Relaxed structures: Fm-3m LiBr(100) on C2/c ZrMo2O8(001)

6 cells of LiBr(100) on 2 of ZrMo2O8(001), with [011] along [010]; the film is strained by +2.0% and −0.6% in the plane and −0.3% along its normal. The learned potential PET-MAD placed the film on the substrate, for up to three pairs of terminations. DFT then relaxed up to 6 Å on each side of the interface, with the rest of the substrate held and the rest of the film rigid, and the same atoms of each slab alone.

The interface (42 Br, 42 Li, 24 Mo, 96 O and 12 Zr atoms), relaxed in r2SCAN+rVV10:
216
Lattice="-4.4336 6.481 0 -9.4739 -6.481 0 0 0 50.4" pbc="T T F"
O -9.433 0.001 6.906
O -2.479 0.001 6.906
O -9.348 -5.004 7.075
O -6.828 1.477 7.075
O -7.903 -2.4 7.692
O -5.383 4.081 7.692
O -10.571 -2.638 7.859
O -12.391 -0.728 7.877
O -5.437 -0.728 7.877
O -8.051 3.843 7.859
Zr -7.484 -0.339 8.143
Zr -0.531 -0.339 8.143
Mo -9.189 -3.576 8.174
Mo -10.7 -0.066 8.153
Mo -3.746 -0.066 8.153
Mo -6.668 2.905 8.174
O -11.105 1.538 8.531
O -4.151 1.538 8.531
O -9.337 -0.54 9.345
O -2.384 -0.54 9.345
O -9.823 -5.156 9.392
O -7.303 1.325 9.392
O -9.028 -3.113 10.126
O -6.508 3.368 10.126
O -7.055 -1.191 10.164
O -4.535 5.29 10.164
O -5.496 -3.438 10.762
O -2.976 3.043 10.762
O -11.223 -1.02 10.952
O -4.269 -1.019 10.952
Mo -9.787 -4.66 11.283
Mo -5.784 -1.879 11.32
Zr -9.119 -1.351 11.314
Zr -2.165 -1.351 11.314
Mo -7.267 1.822 11.283
Mo -3.264 4.602 11.32
O -8.637 0.741 11.58
O -1.683 0.741 11.58
O -8.481 -5.537 11.881
O -5.96 0.944 11.881
O -9.962 -3.148 12.37
O -7.441 3.333 12.37
O -7.47 -1.929 12.483
O -4.949 4.552 12.483
O -12.239 -2.04 13.258
O -5.286 -2.04 13.258
O -9.747 -0.821 13.371
O -2.794 -0.821 13.371
O -11.22 1.522 13.92
O -4.266 1.522 13.92
O -8.529 1.754 14.192
O -1.575 1.754 14.192
Zr -10.587 -2.677 14.447
Mo -6.989 -2.117 14.398
Zr -8.066 3.804 14.447
Mo -4.469 4.364 14.398
Mo -9.892 0.654 14.496
Mo -2.939 0.654 14.496
O -8.508 -2.989 14.703
O -5.988 3.492 14.703
O -7.318 -0.565 14.974
O -4.797 5.916 14.974
O -5.667 -2.787 15.524
O -3.147 3.694 15.524
O -10.582 -0.906 15.637
O -3.628 -0.906 15.637
O -9.893 1.17 16.412
O -2.94 1.17 16.412
O -10.375 -3.43 16.525
O -7.855 3.051 16.525
O -8.724 -5.652 17.075
O -6.204 0.829 17.075
O -7.533 -3.228 17.346
O -5.013 3.253 17.346
Zr -5.455 -3.54 17.602
Mo -10.583 -0.39 17.552
Mo -3.629 -0.39 17.552
Zr -2.935 2.941 17.602
Mo -9.052 -4.1 17.651
Mo -6.532 2.381 17.651
O -11.946 -1.49 17.857
O -4.992 -1.49 17.857
O -9.256 -1.258 18.128
O -2.302 -1.258 18.128
O -10.728 1.085 18.678
O -3.774 1.085 18.678
O -10.756 -4.177 18.791
O -8.236 2.304 18.791
O -8.572 -4.288 19.566
O -6.052 2.193 19.566
O -6.08 -3.069 19.679
O -3.56 3.412 19.679
O -7.531 -0.554 20.081
O -5.049 5.719 20.204
O -11.841 -0.452 20.484
O -4.863 -0.505 20.473
Mo -10.302 -4.33 20.706
Mo -6.298 -1.52 20.717
Zr -4.373 1.563 20.744
Mo -7.715 2.144 20.722
Zr -11.386 1.6 20.767
Mo -3.705 4.899 20.791
O -2.31 1.236 21.015
O -9.278 1.358 21.235
O -7.918 3.723 21.237
O -10.648 -2.788 21.298
O -7.196 -3.02 21.794
O -6.361 1.501 21.817
O -9.062 -5.049 21.852
O -4.279 3.297 21.966
O -6.278 -1.008 22.601
O -3.761 5.425 22.67
O -4.094 0.691 22.803
O -11.288 0.854 22.82
O -9.156 -1.05 23.2
Mo -7.116 -2.556 23.721
Mo -9.613 0.535 23.677
O -2.791 -1.587 23.754
Zr -8.763 -5.795 23.897
Zr -6.099 0.672 23.887
O -8.002 1.361 23.856
Mo -4.121 3.806 23.887
O -1.333 0.736 23.976
O -8.44 -3.691 24.128
O -5.728 -3.481 24.068
Mo -3.011 0.028 24.137
O -5.487 2.727 24.298
O -2.74 2.918 24.268
O -7.036 -1.176 24.897
O -3.966 5.281 24.997
O -4.541 0.177 25.203
O -10.212 0.42 25.278
Br -8.423 -5.156 26.715
Li -7.629 -1.643 26.789
Br -2.088 -0.481 26.812
Li -12.919 -1.281 26.925
Li -10.037 1.115 27.088
Br -5.186 -2.669 27.211
Br -10.308 -1.854 27.181
Li -4.688 0.06 27.151
Br -7.284 0.86 27.15
Li -1.534 2.21 27.323
Br -4.14 2.762 27.325
Li -6.974 3.404 27.312
Li -5.173 -2.645 29.821
Li -10.432 -1.612 29.789
Br -13.17 -1.014 29.841
Br -10.044 1.089 29.816
Br -10.898 -4.379 29.9
Br -7.788 -2.136 29.886
Br -4.627 0.05 29.886
Li -7.315 0.564 29.882
Li -4.178 2.773 29.894
Br -6.872 3.355 29.91
Li -8.239 -4.84 29.996
Li -1.936 -0.507 30.017
Br -8.261 -4.825 32.594
Li -10.949 -4.285 32.594
Br -5.104 -2.664 32.594
Li -7.791 -2.124 32.594
Br -10.478 -1.584 32.594
Li -13.166 -1.044 32.594
Br -1.946 -0.504 32.594
Li -4.633 0.036 32.594
Br -7.32 0.576 32.594
Li -10.008 1.116 32.594
Br -4.162 2.736 32.594
Li -6.85 3.276 32.594
Li -8.261 -4.825 35.307
Br -10.949 -4.285 35.307
Li -5.104 -2.664 35.307
Br -7.791 -2.124 35.307
Li -10.478 -1.584 35.307
Br -13.166 -1.044 35.307
Li -1.946 -0.504 35.307
Br -4.633 0.036 35.307
Li -7.32 0.576 35.307
Br -10.008 1.116 35.307
Li -4.162 2.736 35.307
Br -6.85 3.276 35.307
Br -8.261 -4.825 38.02
Li -10.949 -4.285 38.02
Br -5.104 -2.664 38.02
Li -7.791 -2.124 38.02
Br -10.478 -1.584 38.02
Li -13.166 -1.044 38.02
Br -1.946 -0.504 38.02
Li -4.633 0.036 38.02
Br -7.32 0.576 38.02
Li -10.008 1.116 38.02
Br -4.162 2.736 38.02
Li -6.85 3.276 38.02
Br -10.947 -4.288 40.69
Br -7.789 -2.128 40.69
Br -13.164 -1.048 40.69
Br -4.631 0.033 40.69
Br -10.006 1.113 40.69
Br -6.848 3.273 40.69
Li -8.247 -4.818 40.772
Li -5.089 -2.658 40.772
Li -10.464 -1.578 40.772
Li -1.931 -0.497 40.772
Li -7.306 0.583 40.772
Li -4.148 2.743 40.772
Li -10.947 -4.281 43.246
Li -7.789 -2.121 43.246
Li -13.164 -1.04 43.246
Li -4.631 0.04 43.246
Li -10.006 1.12 43.246
Li -6.848 3.28 43.246
Br -8.26 -4.826 43.475
Br -5.102 -2.666 43.475
Br -10.477 -1.586 43.475
Br -1.944 -0.506 43.475
Br -7.319 0.575 43.475
Br -4.161 2.735 43.475

The strained slab of Fm-3m LiBr(100) alone (42 Br and 42 Li atoms), relaxed in r2SCAN+rVV10:
84
Lattice="-4.4336 6.481 0 -9.4739 -6.481 0 0 0 30.24" pbc="T T F"
Br -8.279 -4.82 6.952
Br -5.121 -2.66 6.952
Br -10.496 -1.58 6.952
Br -1.963 -0.5 6.952
Br -7.338 0.58 6.952
Br -4.18 2.741 6.952
Li -10.967 -4.278 7.182
Li -7.809 -2.118 7.182
Li -13.184 -1.037 7.182
Li -4.651 0.043 7.182
Li -10.026 1.123 7.182
Li -6.868 3.283 7.182
Li -8.279 -4.818 9.656
Br -10.966 -4.28 9.737
Li -5.121 -2.657 9.656
Br -7.808 -2.119 9.737
Li -10.495 -1.577 9.656
Br -13.183 -1.039 9.737
Li -1.963 -0.497 9.656
Br -4.65 0.041 9.737
Li -7.337 0.583 9.656
Br -10.025 1.121 9.737
Li -4.179 2.744 9.656
Br -6.867 3.282 9.737
Br -8.28 -4.818 12.407
Li -10.967 -4.278 12.407
Br -5.122 -2.658 12.407
Li -7.81 -2.117 12.407
Br -10.497 -1.577 12.407
Li -13.184 -1.037 12.407
Br -1.964 -0.497 12.407
Li -4.652 0.043 12.407
Br -7.339 0.583 12.407
Li -10.026 1.123 12.407
Br -4.181 2.743 12.407
Li -6.868 3.283 12.407
Li -8.28 -4.818 15.12
Br -10.967 -4.278 15.12
Li -5.122 -2.658 15.12
Br -7.81 -2.117 15.12
Li -10.497 -1.577 15.12
Br -13.184 -1.037 15.12
Li -1.964 -0.497 15.12
Br -4.652 0.043 15.12
Li -7.339 0.583 15.12
Br -10.026 1.123 15.12
Li -4.181 2.743 15.12
Br -6.868 3.283 15.12
Br -8.28 -4.818 17.833
Li -10.967 -4.278 17.833
Br -5.122 -2.658 17.833
Li -7.81 -2.117 17.833
Br -10.497 -1.577 17.833
Li -13.184 -1.037 17.833
Br -1.964 -0.497 17.833
Li -4.652 0.043 17.833
Br -7.339 0.583 17.833
Li -10.026 1.123 17.833
Br -4.181 2.743 17.833
Li -6.868 3.283 17.833
Br -10.966 -4.281 20.503
Br -7.808 -2.121 20.503
Br -13.183 -1.041 20.503
Br -4.65 0.04 20.503
Br -10.025 1.12 20.503
Br -6.867 3.28 20.503
Li -8.266 -4.811 20.584
Li -5.108 -2.651 20.584
Li -10.483 -1.571 20.584
Li -1.95 -0.491 20.584
Li -7.325 0.59 20.584
Li -4.167 2.75 20.584
Li -10.966 -4.274 23.058
Li -7.808 -2.114 23.058
Li -13.182 -1.033 23.058
Li -4.65 0.047 23.058
Li -10.024 1.127 23.058
Li -6.866 3.287 23.058
Br -8.279 -4.819 23.288
Br -5.121 -2.659 23.288
Br -10.495 -1.579 23.288
Br -1.963 -0.499 23.288
Br -7.338 0.582 23.288
Br -4.18 2.742 23.288
